Relaxed structures from a DFT study of C on Se's site in free-standing monolayer 1T-ZrSe2

They can include metastable forms and reference structures, such as a clean host or a free molecule. Learned potentials proposed many of the starting structures, and made any amorphous part.

A slab (CSe71Zr36, charge +1, net moment 1 μB), relaxed in HSE06:
108
Lattice="22.7534 0 0 -11.3767 19.705 0 0 0 19" pbc="T T F"
Se 20.726 0.915 7.79
Se 0.089 4.584 7.788
Se 19.039 4.334 7.875
Se 9.446 1.12 8.042
Se 13.247 1.101 8.017
Se 17.016 1.078 7.951
Se 3.886 4.449 7.957
Se 15.201 4.365 8.003
Se 17.093 7.642 8.003
Se -1.907 7.715 7.95
Se 1.959 7.73 7.98
Se 5.742 7.691 8.035
Se 13.289 7.654 8.05
Se -3.81 10.967 8.017
Se -0.007 10.976 8.001
Se 3.818 10.964 8.026
Se -5.727 14.248 8.042
Se -1.924 14.248 8.021
Se 1.881 14.24 8.013
Se 5.687 14.201 8.025
Se 9.484 14.171 8.035
Se 7.559 17.428 7.98
Se 11.364 17.4 7.958
Se -3.835 17.541 8.037
Se -0.028 17.532 8.021
Se 3.765 17.507 8.001
Se 5.587 1.102 8.1
Se 1.663 1.228 8.096
Se 7.582 4.393 8.076
Se 11.382 4.38 8.054
Se 9.5 7.661 8.076
Se 7.608 10.934 8.054
Se 11.388 10.932 8.075
Se 15.171 10.941 8.053
Se 13.26 14.226 8.075
Se -7.641 17.6 8.1
Zr -1.713 3.179 9.196
C 0.444 1.931 9.463
Zr 17.131 3.254 9.514
Zr 1.968 3.55 9.485
Zr -3.732 6.525 9.515
Zr -0.001 6.633 9.47
Zr 11.186 19.509 9.491
Zr 7.531 19.675 9.473
Zr 7.588 0.027 9.587
Zr 11.377 0.007 9.591
Zr 5.69 3.318 9.647
Zr 9.489 3.3 9.63
Zr 13.297 3.282 9.59
Zr 15.219 6.54 9.573
Zr 7.616 6.577 9.647
Zr 11.411 6.562 9.625
Zr 3.848 6.679 9.565
Zr -5.674 9.833 9.589
Zr 9.503 9.839 9.646
Zr 13.296 9.827 9.624
Zr -1.898 9.867 9.563
Zr 1.889 9.897 9.556
Zr 5.706 9.884 9.616
Zr -3.799 13.134 9.591
Zr 3.772 13.149 9.58
Zr 7.567 13.107 9.615
Zr 11.383 13.105 9.647
Zr 15.16 13.121 9.63
Zr -0.017 13.159 9.574
Zr 9.413 16.32 9.565
Zr -5.711 16.404 9.587
Zr -1.923 16.436 9.581
Zr 1.868 16.425 9.574
Zr 5.646 16.405 9.556
Zr 13.243 16.4 9.646
Zr 3.78 19.699 9.563
Zr -7.557 19.688 9.76
Se 19.178 2.201 10.944
Se -1.797 5.281 10.943
Se 15.246 2.19 11.108
Se 3.674 2.291 11.137
Se 17.15 5.424 11.089
Se 1.868 5.559 11.119
Se -3.754 8.691 11.108
Se -0.004 8.768 11.1
Se -1.908 12.051 11.14
Se 1.877 12.06 11.14
Se -3.82 15.347 11.149
Se -0.024 15.341 11.141
Se 3.768 15.334 11.14
Se -1.929 18.624 11.149
Se 1.882 18.617 11.14
Se 5.678 18.609 11.101
Se 9.392 18.591 11.122
Se -9.625 18.659 11.14
Se 7.572 2.197 11.179
Se 11.401 2.191 11.16
Se 5.671 5.516 11.177
Se 9.501 5.474 11.197
Se 13.324 5.457 11.157
Se 11.403 8.743 11.196
Se 15.209 8.722 11.157
Se 3.779 8.79 11.156
Se 7.583 8.772 11.195
Se -5.677 12.02 11.16
Se 9.468 12.037 11.194
Se 13.282 12.024 11.196
Se 5.666 12.055 11.176
Se -7.597 15.332 11.178
Se 7.55 15.322 11.156
Se 11.332 15.32 11.177
Se -5.709 18.621 11.212

A slab (CSe71Zr36, net moment 2 μB), relaxed in HSE06:
108
Lattice="22.7534 0 0 -11.3767 19.705 0 0 0 19" pbc="T T F"
Se 1.976 1.049 7.847
Se 20.775 1.05 7.851
Se 3.796 4.382 7.909
Se 7.593 4.37 7.945
Se 18.956 4.383 7.918
Se -0.002 4.474 7.852
Se 5.684 7.674 7.946
Se 9.481 7.662 7.937
Se 13.276 7.662 7.942
Se 11.379 10.947 7.938
Se 9.469 14.229 7.945
Se 13.285 14.228 7.946
Se 11.376 17.51 7.908
Se 5.713 1.079 7.953
Se 9.488 1.078 7.989
Se 13.268 1.079 7.993
Se 17.04 1.081 7.96
Se 11.379 4.364 7.962
Se 15.163 4.371 7.953
Se -1.896 7.693 7.963
Se 1.893 7.693 7.958
Se 17.07 7.674 7.955
Se -3.781 10.959 7.997
Se -0.002 10.962 8.012
Se 3.78 10.961 7.991
Se 7.571 10.955 7.959
Se 15.184 10.953 7.965
Se -5.67 14.233 7.992
Se -1.89 14.234 8.026
Se 1.889 14.235 8.025
Se 5.67 14.235 7.99
Se -7.558 17.501 7.954
Se -3.778 17.507 8.007
Se 0 17.508 8.024
Se 3.779 17.509 8.01
Se 7.558 17.503 7.956
Zr 3.747 0.026 9.51
Zr 19.007 0.026 9.516
Zr 0 0.252 9.519
Zr -1.678 3.158 9.524
Zr 1.678 3.158 9.519
Zr 5.608 3.284 9.477
Zr 9.459 3.282 9.529
Zr 13.294 3.282 9.534
Zr 17.145 3.284 9.488
Zr -3.751 6.499 9.49
Zr 0 6.516 9.518
Zr 3.752 6.499 9.48
Zr 7.562 6.555 9.487
Zr 11.377 6.562 9.498
Zr 15.191 6.556 9.497
Zr -5.676 9.835 9.537
Zr 5.676 9.835 9.529
Zr 9.475 9.856 9.495
Zr 13.279 9.856 9.5
Zr -7.593 13.157 9.532
Zr 7.594 13.157 9.528
Zr 11.377 13.162 9.488
Zr -9.52 16.49 9.478
Zr 9.521 16.491 9.479
Zr 7.561 0.012 9.562
Zr 11.377 0.007 9.575
Zr 15.192 0.012 9.568
Zr -1.895 9.826 9.572
Zr 1.895 9.826 9.567
Zr -3.798 13.133 9.579
Zr 0 13.128 9.595
Zr 3.799 13.133 9.575
Zr -5.71 16.435 9.563
Zr -1.904 16.425 9.592
Zr 1.904 16.425 9.593
Zr 5.711 16.435 9.565
C 0.001 2.189 10.244
Se 3.762 2.187 11.06
Se 7.564 2.214 11.083
Se 11.375 2.211 11.105
Se 15.187 2.213 11.091
Se 18.993 2.186 11.067
Se -1.877 5.447 11.069
Se 1.881 5.447 11.064
Se 5.678 5.466 11.059
Se 9.474 5.488 11.07
Se 13.275 5.488 11.075
Se 17.076 5.466 11.069
Se -3.803 8.73 11.094
Se 0.002 8.746 11.11
Se 3.805 8.728 11.086
Se 7.595 8.746 11.069
Se 15.157 8.747 11.077
Se 11.375 8.758 11.062
Se -5.708 12.033 11.109
Se -1.905 12.034 11.141
Se 1.906 12.033 11.138
Se 5.708 12.031 11.103
Se 9.496 12.039 11.07
Se 13.257 12.04 11.072
Se -7.616 15.332 11.085
Se -3.806 15.325 11.137
Se 3.805 15.323 11.137
Se 7.616 15.33 11.085
Se 11.377 15.34 11.059
Se -9.493 18.638 11.06
Se -5.699 18.617 11.103
Se -1.901 18.624 11.135
Se 1.899 18.623 11.138
Se 5.699 18.615 11.108
Se 9.496 18.637 11.063
Se 0 15.327 11.153

A slab (CSe71Zr36), relaxed in HSE06:
108
Lattice="22.7534 0 0 -11.3767 19.705 0 0 0 19" pbc="T T F"
Se 2.045 0.861 7.786
Se 3.687 4.319 7.845
Se -0.129 4.626 7.789
Se 5.742 1.047 7.943
Se 1.881 7.734 7.946
Se 9.507 1.085 8.017
Se 13.31 1.113 8.041
Se 7.565 4.358 7.959
Se 11.375 4.375 8.038
Se 18.888 4.439 8.006
Se -1.973 7.741 8.018
Se 5.66 7.657 7.959
Se 9.476 7.66 8.017
Se 7.58 10.947 8.036
Se -0.004 10.978 8.036
Se 3.796 10.974 8.018
Se 1.915 14.246 8.04
Se 5.722 14.254 8.039
Se -7.555 17.411 8.013
Se 11.391 17.422 8.001
Se -3.767 17.497 8.033
Se 0.023 17.524 8.04
Se 3.832 17.539 8.04
Se 17.172 1.111 8.087
Se 21.129 1.252 8.108
Se 15.173 4.398 8.079
Se 13.266 7.666 8.075
Se 17.024 7.692 8.067
Se 11.377 10.938 8.073
Se 15.157 10.939 8.083
Se -3.816 10.967 8.07
Se -5.682 14.199 8.068
Se -1.884 14.238 8.053
Se 9.499 14.225 8.075
Se 13.278 14.18 8.063
Se 7.651 17.601 8.085
Zr 1.551 3.085 9.225
Zr 5.572 3.262 9.437
Zr 3.715 6.479 9.438
C -0.369 1.976 9.535
Zr 7.521 6.532 9.515
Zr 0.003 6.601 9.494
Zr -7.556 19.691 9.49
Zr 7.583 0.007 9.585
Zr 11.377 0.011 9.598
Zr 15.186 0.032 9.59
Zr 9.443 3.278 9.569
Zr 13.272 3.294 9.618
Zr 17.091 3.319 9.647
Zr -1.918 3.507 9.557
Zr 11.338 6.555 9.599
Zr -3.834 6.662 9.6
Zr 1.902 9.848 9.588
Zr 5.664 9.824 9.57
Zr 9.449 9.826 9.598
Zr -1.881 9.888 9.602
Zr -7.568 13.112 9.648
Zr -3.772 13.149 9.625
Zr 3.802 13.132 9.598
Zr 7.593 13.131 9.615
Zr 0.021 13.156 9.609
Zr -9.421 16.338 9.594
Zr -5.65 16.417 9.598
Zr -1.869 16.429 9.608
Zr 1.931 16.441 9.596
Zr 5.726 16.419 9.589
Zr 9.524 16.427 9.642
Zr -11.195 19.575 9.555
Zr 18.982 0.013 9.727
Zr 15.14 6.571 9.655
Zr 13.247 9.838 9.653
Zr -5.701 9.879 9.651
Zr 11.364 13.111 9.651
Se 3.582 2.211 10.926
Se 1.811 5.28 10.928
Se 5.601 5.423 11.032
Se 7.492 2.217 11.081
Se 11.346 2.2 11.15
Se 9.416 5.464 11.123
Se 3.771 8.664 11.083
Se 7.544 8.707 11.122
Se 0.015 8.771 11.129
Se 5.683 12.011 11.149
Se -5.671 18.616 11.125
Se 15.172 2.196 11.174
Se 19.044 2.273 11.168
Se 13.239 5.472 11.188
Se 17.072 5.507 11.196
Se -1.853 5.559 11.166
Se 11.337 8.735 11.18
Se -3.782 8.782 11.195
Se 15.158 8.765 11.211
Se 9.463 12.014 11.185
Se 13.273 12.031 11.208
Se -5.672 12.053 11.214
Se -1.873 12.062 11.182
Se 1.923 12.053 11.158
Se -7.559 15.323 11.191
Se -3.764 15.337 11.18
Se 0.034 15.346 11.166
Se 7.593 15.326 11.171
Se 11.41 15.316 11.191
Se 3.831 15.351 11.152
Se -9.384 18.603 11.162
Se -1.875 18.628 11.157
Se 1.937 18.631 11.152
Se 5.729 18.633 11.189
Se 9.596 18.638 11.167

A slab (CSe71Zr36, charge -1, net moment 1 μB), relaxed in r2SCAN+rVV10:
108
Lattice="22.7573 0 0 -11.3786 19.7084 0 0 0 19" pbc="T T F"
Se 1.974 1.051 7.851
Se 20.784 1.05 7.851
Se 3.797 4.381 7.913
Se 18.961 4.381 7.912
Se 0.001 4.469 7.851
Se 11.379 17.514 7.913
Se 5.714 1.081 7.96
Se 9.488 1.083 7.997
Se 13.27 1.083 7.997
Se 17.044 1.081 7.96
Se 7.595 4.375 7.961
Se 11.379 4.37 7.98
Se 15.162 4.375 7.961
Se -1.896 7.693 7.958
Se 1.897 7.693 7.959
Se 5.691 7.675 7.961
Se 9.483 7.665 7.964
Se 13.274 7.665 7.963
Se 17.067 7.674 7.96
Se 11.378 10.949 7.963
Se -3.785 10.96 7.996
Se 0.001 10.961 8.008
Se 3.787 10.96 7.997
Se 7.577 10.955 7.981
Se 15.18 10.955 7.979
Se -5.677 14.236 7.997
Se -1.893 14.237 8.02
Se 1.894 14.237 8.021
Se 5.677 14.236 7.998
Se 9.474 14.228 7.962
Se 13.284 14.229 7.961
Se -7.561 17.505 7.96
Se -3.783 17.513 8.009
Se 0 17.515 8.021
Se 3.784 17.513 8.009
Se 7.562 17.504 7.961
Zr 3.747 0.026 9.514
Zr 19.011 0.026 9.513
Zr 0 0.246 9.529
Zr -1.684 3.163 9.528
Zr 1.684 3.163 9.528
Zr 5.61 3.284 9.487
Zr 9.461 3.283 9.545
Zr 13.297 3.283 9.546
Zr 17.148 3.285 9.487
Zr -3.752 6.501 9.484
Zr 0.001 6.518 9.513
Zr 3.753 6.501 9.485
Zr 7.565 6.557 9.513
Zr 11.379 6.564 9.526
Zr 15.194 6.557 9.512
Zr -5.676 9.836 9.544
Zr 5.676 9.837 9.547
Zr 9.476 9.858 9.526
Zr 13.282 9.858 9.525
Zr -7.594 13.159 9.545
Zr 7.595 13.159 9.547
Zr 11.38 13.163 9.513
Zr -9.522 16.492 9.486
Zr 9.522 16.492 9.487
Zr 7.564 0.011 9.57
Zr 11.38 0.008 9.579
Zr 15.195 0.011 9.571
Zr -1.895 9.83 9.569
Zr 1.895 9.83 9.57
Zr -3.8 13.135 9.578
Zr 0 13.131 9.587
Zr 3.8 13.135 9.58
Zr -5.71 16.437 9.572
Zr -1.904 16.428 9.588
Zr 1.904 16.428 9.588
Zr 5.711 16.437 9.571
C 0 2.191 10.26
Se 3.759 2.188 11.07
Se 7.563 2.211 11.097
Se 11.379 2.207 11.118
Se 15.195 2.211 11.097
Se 18.999 2.188 11.07
Se -1.877 5.447 11.069
Se 1.878 5.446 11.07
Se 5.671 5.464 11.074
Se 9.475 5.484 11.096
Se 13.283 5.485 11.095
Se 17.087 5.464 11.074
Se -3.799 8.728 11.095
Se 0 8.745 11.11
Se 3.799 8.728 11.096
Se 7.591 8.748 11.096
Se 15.167 8.748 11.095
Se 11.379 8.759 11.091
Se -5.703 12.036 11.117
Se -1.903 12.037 11.139
Se 1.903 12.037 11.14
Se 5.704 12.036 11.119
Se 9.495 12.045 11.096
Se 13.263 12.045 11.095
Se -7.616 15.338 11.097
Se -3.803 15.328 11.14
Se 0 15.33 11.149
Se 3.803 15.328 11.141
Se 7.616 15.339 11.098
Se 11.379 15.35 11.075
Se -9.497 18.644 11.07
Se -5.702 18.622 11.111
Se -1.9 18.624 11.14
Se 1.9 18.624 11.14
Se 5.703 18.621 11.112
Se 9.498 18.644 11.07

A slab (CSe71Zr36, charge -1, net moment 1 μB), relaxed in HSE06:
108
Lattice="22.7534 0 0 -11.3767 19.705 0 0 0 19" pbc="T T F"
Se 0.002 4.472 7.848
Se 1.975 1.044 7.852
Se 20.777 1.043 7.851
Se 3.802 4.379 7.913
Se 18.958 4.378 7.911
Se 11.378 17.498 7.918
Se 5.712 1.078 7.967
Se 9.486 1.081 8.006
Se 13.266 1.08 8.004
Se 17.041 1.075 7.963
Se 7.597 4.37 7.966
Se 11.377 4.365 7.986
Se 15.158 4.37 7.964
Se -1.894 7.693 7.958
Se 1.897 7.693 7.958
Se 5.692 7.672 7.96
Se 9.484 7.66 7.966
Se 13.272 7.66 7.966
Se 17.064 7.673 7.961
Se 7.578 10.95 7.982
Se 11.379 10.942 7.968
Se -3.786 10.96 8.002
Se 0 10.961 8.012
Se 3.786 10.959 7.999
Se 15.178 10.951 7.985
Se -5.677 14.232 8.007
Se -1.893 14.234 8.029
Se 1.892 14.234 8.027
Se 5.677 14.231 8.002
Se 9.474 14.22 7.966
Se 13.283 14.221 7.969
Se -7.561 17.497 7.969
Se -3.783 17.508 8.019
Se -0.001 17.51 8.03
Se 3.782 17.506 8.015
Se 7.56 17.496 7.966
Zr 3.745 0.023 9.518
Zr 19.009 0.023 9.516
Zr -0.001 0.255 9.522
Zr -1.679 3.159 9.518
Zr 1.676 3.158 9.519
Zr 5.604 3.283 9.489
Zr 13.295 3.28 9.548
Zr 17.148 3.282 9.482
Zr -3.75 6.497 9.478
Zr 0.001 6.514 9.511
Zr 3.752 6.498 9.48
Zr 7.562 6.554 9.51
Zr 11.377 6.56 9.527
Zr 15.192 6.553 9.51
Zr -5.674 9.834 9.546
Zr 5.675 9.835 9.543
Zr 9.473 9.855 9.525
Zr 13.279 9.853 9.527
Zr 7.594 13.157 9.548
Zr 11.377 13.158 9.515
Zr 9.523 16.49 9.49
Zr 13.231 16.488 9.496
Zr 7.56 0.012 9.575
Zr 11.377 0.006 9.586
Zr 15.193 0.011 9.572
Zr 9.458 3.281 9.551
Zr -1.894 9.826 9.568
Zr 1.895 9.826 9.568
Zr -3.799 13.132 9.585
Zr 0 13.127 9.591
Zr 3.799 13.132 9.58
Zr -7.594 13.155 9.552
Zr -5.711 16.434 9.577
Zr -1.904 16.424 9.596
Zr 1.904 16.425 9.593
Zr 5.711 16.433 9.574
C -0.001 2.19 10.245
Se 3.754 2.189 11.067
Se 7.559 2.213 11.098
Se 11.377 2.208 11.12
Se 15.196 2.212 11.094
Se 18.998 2.188 11.064
Se -1.877 5.447 11.061
Se 1.877 5.448 11.061
Se 5.668 5.466 11.07
Se 9.472 5.486 11.094
Se 13.282 5.485 11.093
Se 17.086 5.463 11.067
Se -3.798 8.724 11.091
Se 0 8.746 11.106
Se 3.799 8.727 11.09
Se 7.588 8.746 11.091
Se 15.165 8.744 11.092
Se 11.376 8.756 11.089
Se -5.702 12.031 11.119
Se -1.903 12.034 11.139
Se 1.902 12.035 11.138
Se 5.701 12.032 11.115
Se 9.492 12.04 11.094
Se 13.259 12.039 11.096
Se -7.616 15.334 11.1
Se -3.804 15.325 11.144
Se 3.801 15.324 11.14
Se 7.612 15.333 11.097
Se 11.374 15.344 11.077
Se -9.498 18.643 11.068
Se -5.703 18.62 11.114
Se -1.902 18.622 11.143
Se 1.9 18.621 11.141
Se 5.699 18.618 11.11
Se 9.494 18.64 11.067
Se -0.001 15.327 11.152

A slab (CSe71Zr36, charge -2), relaxed in r2SCAN+rVV10:
108
Lattice="22.7573 0 0 -11.3786 19.7084 0 0 0 19" pbc="T T F"
Se 1.972 1.05 7.838
Se 20.784 1.049 7.838
Se 0 4.469 7.837
Se 3.796 4.382 7.896
Se 18.961 4.382 7.897
Se 11.378 17.511 7.895
Se 5.717 1.076 7.953
Se 9.489 1.078 8.001
Se 13.268 1.079 8.001
Se 17.04 1.076 7.954
Se 7.598 4.374 7.951
Se 11.379 4.366 7.975
Se 15.159 4.373 7.952
Se -1.896 7.698 7.954
Se 1.894 7.698 7.954
Se 5.69 7.678 7.952
Se 9.482 7.665 7.953
Se 13.274 7.665 7.954
Se 17.066 7.678 7.953
Se 11.378 10.947 7.953
Se -3.783 10.963 8.002
Se 0 10.965 8.019
Se 3.783 10.963 8.003
Se 7.574 10.955 7.975
Se 15.182 10.955 7.975
Se -5.672 14.234 8.002
Se -1.891 14.236 8.035
Se 1.891 14.237 8.036
Se 5.672 14.235 8.002
Se 9.47 14.224 7.952
Se 13.286 14.224 7.952
Se -7.556 17.502 7.953
Se -3.78 17.51 8.017
Se 0 17.511 8.035
Se 3.779 17.51 8.018
Se 7.556 17.502 7.954
Zr 3.742 0.027 9.501
Zr 19.012 0.028 9.503
Zr -0.001 0.248 9.517
Zr -1.683 3.162 9.514
Zr 1.682 3.163 9.516
Zr 5.606 3.284 9.467
Zr 9.459 3.281 9.54
Zr 13.295 3.281 9.543
Zr 17.149 3.287 9.468
Zr -3.752 6.5 9.47
Zr 0.002 6.515 9.503
Zr 3.756 6.501 9.469
Zr 7.564 6.555 9.502
Zr 11.379 6.562 9.514
Zr 15.193 6.556 9.502
Zr -5.678 9.837 9.542
Zr 5.676 9.838 9.542
Zr 9.475 9.857 9.516
Zr 13.28 9.858 9.516
Zr -7.594 13.16 9.542
Zr 7.594 13.16 9.543
Zr 11.378 13.164 9.502
Zr 9.524 16.493 9.468
Zr 13.233 16.492 9.468
Zr 7.562 0.012 9.573
Zr 11.379 0.007 9.586
Zr 15.195 0.013 9.574
Zr -1.897 9.828 9.575
Zr 1.895 9.828 9.575
Zr -3.8 13.135 9.588
Zr 0 13.129 9.603
Zr 3.799 13.136 9.589
Zr -5.712 16.439 9.574
Zr -1.905 16.428 9.602
Zr 1.905 16.428 9.603
Zr 5.712 16.438 9.574
C -0.001 2.191 10.251
Se 3.757 2.189 11.056
Se 7.557 2.216 11.089
Se 11.378 2.211 11.118
Se 15.199 2.216 11.091
Se 19.001 2.19 11.055
Se -1.879 5.442 11.055
Se 1.879 5.442 11.055
Se 5.669 5.463 11.059
Se 9.474 5.486 11.085
Se 13.282 5.487 11.086
Se 17.086 5.462 11.06
Se -3.802 8.721 11.091
Se 0 8.737 11.109
Se 3.802 8.721 11.091
Se 7.593 8.746 11.086
Se 15.164 8.746 11.086
Se 11.378 8.758 11.079
Se -5.709 12.033 11.119
Se -1.905 12.031 11.149
Se 1.904 12.031 11.149
Se 5.708 12.032 11.119
Se 9.497 12.044 11.086
Se 13.26 12.043 11.086
Se -7.624 15.339 11.091
Se -3.808 15.328 11.148
Se 3.808 15.328 11.149
Se 7.623 15.339 11.091
Se 11.378 15.351 11.059
Se -9.501 18.644 11.055
Se -5.708 18.624 11.108
Se -1.903 18.627 11.147
Se 1.902 18.627 11.148
Se 5.708 18.624 11.109
Se 9.501 18.644 11.056
Se 0 15.329 11.163

A slab (CSe71Zr36, charge -2), relaxed in HSE06:
108
Lattice="22.7534 0 0 -11.3767 19.705 0 0 0 19" pbc="T T F"
Se 1.978 1.048 7.843
Se 20.774 1.048 7.844
Se 0 4.477 7.843
Se 3.803 4.386 7.908
Se 18.951 4.386 7.909
Se 11.376 17.501 7.907
Se 5.717 1.079 7.962
Se 9.488 1.083 8.009
Se 13.265 1.083 8.009
Se 17.036 1.079 7.964
Se 7.599 4.375 7.966
Se 11.377 4.369 7.99
Se 15.155 4.375 7.967
Se -1.896 7.696 7.966
Se 1.895 7.697 7.965
Se 5.692 7.678 7.966
Se 9.483 7.665 7.971
Se 13.27 7.664 7.971
Se 17.061 7.678 7.968
Se 11.377 10.944 7.971
Se -3.785 10.96 8.01
Se 0 10.961 8.022
Se 3.785 10.96 8.01
Se 7.576 10.952 7.99
Se 15.178 10.952 7.991
Se -5.673 14.231 8.01
Se -1.892 14.234 8.037
Se 1.892 14.234 8.037
Se 5.674 14.231 8.009
Se 9.469 14.22 7.967
Se 13.284 14.22 7.966
Se -7.555 17.499 7.962
Se -3.78 17.508 8.021
Se 0 17.511 8.036
Se 3.78 17.509 8.021
Se 7.556 17.5 7.964
Zr 3.743 0.027 9.508
Zr 19.01 0.029 9.511
Zr 0 0.258 9.514
Zr -1.678 3.159 9.511
Zr 1.676 3.159 9.511
Zr 5.604 3.284 9.479
Zr 17.146 3.287 9.48
Zr -3.751 6.498 9.482
Zr 0.002 6.514 9.513
Zr 3.754 6.498 9.48
Zr 7.563 6.555 9.513
Zr 11.377 6.561 9.53
Zr 15.191 6.557 9.515
Zr 9.474 9.856 9.531
Zr 13.279 9.857 9.531
Zr 11.376 13.162 9.514
Zr -9.524 16.492 9.478
Zr 9.523 16.493 9.48
Zr 7.561 0.013 9.576
Zr 11.377 0.008 9.589
Zr 15.193 0.014 9.577
Zr 9.457 3.281 9.551
Zr 13.294 3.281 9.552
Zr -5.675 9.836 9.552
Zr -1.896 9.826 9.578
Zr 1.896 9.827 9.578
Zr 5.675 9.836 9.552
Zr -3.799 13.133 9.59
Zr 0 13.128 9.6
Zr 3.799 13.134 9.59
Zr -7.593 13.159 9.552
Zr 7.593 13.159 9.552
Zr -5.711 16.436 9.576
Zr -1.904 16.426 9.599
Zr 1.905 16.426 9.6
Zr 5.712 16.436 9.577
C -0.001 2.192 10.237
Se 3.754 2.188 11.058
Se 7.557 2.213 11.095
Se 11.377 2.208 11.122
Se 15.196 2.214 11.096
Se 19 2.19 11.059
Se -1.877 5.441 11.06
Se 1.878 5.441 11.06
Se 5.668 5.462 11.067
Se 9.471 5.485 11.095
Se 13.281 5.485 11.096
Se 17.085 5.462 11.069
Se -3.799 8.723 11.097
Se 0.001 8.741 11.112
Se 3.8 8.723 11.096
Se 7.59 8.745 11.096
Se 15.164 8.745 11.096
Se 11.377 8.758 11.092
Se -5.704 12.033 11.123
Se -1.903 12.033 11.147
Se 1.903 12.033 11.146
Se 5.704 12.033 11.123
Se 9.495 12.044 11.096
Se 13.259 12.044 11.096
Se -7.618 15.338 11.095
Se -3.804 15.326 11.146
Se 3.804 15.326 11.146
Se 7.618 15.338 11.096
Se 11.377 15.35 11.067
Se -9.498 18.644 11.058
Se -5.703 18.62 11.11
Se -1.901 18.621 11.145
Se 1.901 18.621 11.146
Se 5.703 18.62 11.111
Se 9.499 18.644 11.059
Se 0 15.327 11.157

A slab (CSe71Zr36, charge +2), relaxed in HSE06:
108
Lattice="22.7534 0 0 -11.3767 19.705 0 0 0 19" pbc="T T F"
Se 1.919 1.088 7.735
Se 11.389 17.304 7.843
Se 20.874 1.121 7.929
Se -0.013 4.354 7.933
Se 3.984 4.476 7.855
Se 18.767 4.492 7.869
Se 1.917 7.684 7.95
Se 7.576 17.49 7.938
Se 5.662 1.086 8.015
Se 9.482 1.138 8.029
Se 13.245 1.137 8.032
Se 17.012 1.139 7.973
Se -1.959 7.687 7.978
Se 5.755 7.69 8.023
Se -3.839 10.948 8.032
Se 3.815 10.948 7.992
Se -0.015 10.958 7.969
Se -5.722 14.21 8.023
Se -1.917 14.231 7.99
Se 1.886 14.236 7.973
Se 5.696 14.208 7.985
Se 9.488 14.158 8.01
Se 13.27 14.164 8.042
Se -7.587 17.549 8.009
Se -3.8 17.522 7.987
Se -0.011 17.536 7.99
Se 3.773 17.524 7.962
Se 7.64 4.415 8.056
Se 11.374 4.411 8.102
Se 15.125 4.418 8.08
Se 9.501 7.668 8.116
Se 13.256 7.67 8.134
Se 17.01 7.68 8.08
Se 7.613 10.927 8.051
Se 11.381 10.922 8.11
Se 15.141 10.93 8.095
Zr 20.578 3.446 9.219
C 1.099 1.552 9.344
Zr 2.096 3.516 9.321
Zr 11.273 19.414 9.315
Zr 7.629 0.006 9.535
Zr -0.015 6.613 9.46
Zr 3.855 6.671 9.536
Zr -1.89 9.882 9.539
Zr 1.889 9.88 9.516
Zr 3.777 13.146 9.538
Zr -0.003 13.152 9.541
Zr 9.422 16.314 9.521
Zr -5.671 16.379 9.529
Zr -1.898 16.422 9.545
Zr 1.881 16.416 9.538
Zr 5.661 16.413 9.504
Zr 13.287 16.357 9.54
Zr 3.77 19.685 9.532
Zr 7.538 19.696 9.451
Zr 5.751 3.304 9.555
Zr 16.945 3.28 9.622
Zr -3.848 6.675 9.624
Zr 5.697 9.884 9.599
Zr -3.781 13.135 9.575
Zr 7.561 13.112 9.59
Zr 15.16 13.125 9.647
Zr 0.007 19.696 9.577
Zr 9.487 3.298 9.658
Zr 13.226 3.292 9.653
Zr 7.606 6.588 9.67
Zr 11.374 6.583 9.708
Zr 15.142 6.584 9.701
Zr 13.258 9.848 9.703
Zr 9.481 9.852 9.681
Zr 17.035 9.889 9.65
Zr 11.37 13.107 9.657
Zr -7.481 19.646 9.653
Se 3.693 2.242 11.025
Se 19.056 2.228 10.988
Se -1.885 5.371 10.991
Se 1.882 5.472 11.024
Se 9.473 18.62 11.015
Se -9.578 18.666 11.018
Se 5.648 5.47 11.141
Se 0 8.735 11.075
Se 3.765 8.774 11.124
Se -1.887 12.048 11.122
Se 1.885 12.042 11.099
Se 5.657 12.064 11.147
Se -3.8 15.348 11.122
Se -0.005 15.33 11.108
Se 3.79 15.339 11.094
Se 7.558 15.344 11.112
Se -7.589 15.364 11.141
Se 11.359 15.363 11.126
Se -5.678 18.602 11.147
Se -1.917 18.604 11.125
Se 1.899 18.599 11.12
Se 5.71 18.62 11.067
Se 15.175 2.149 11.173
Se 7.551 2.171 11.152
Se 11.37 2.158 11.196
Se 9.46 5.464 11.241
Se 13.267 5.455 11.25
Se 17.084 5.462 11.181
Se -3.757 8.774 11.175
Se 7.551 8.776 11.21
Se 15.181 8.774 11.247
Se -5.668 12.065 11.19
Se 9.45 12.067 11.203
Se 13.27 12.068 11.231
Se 11.363 8.768 11.265
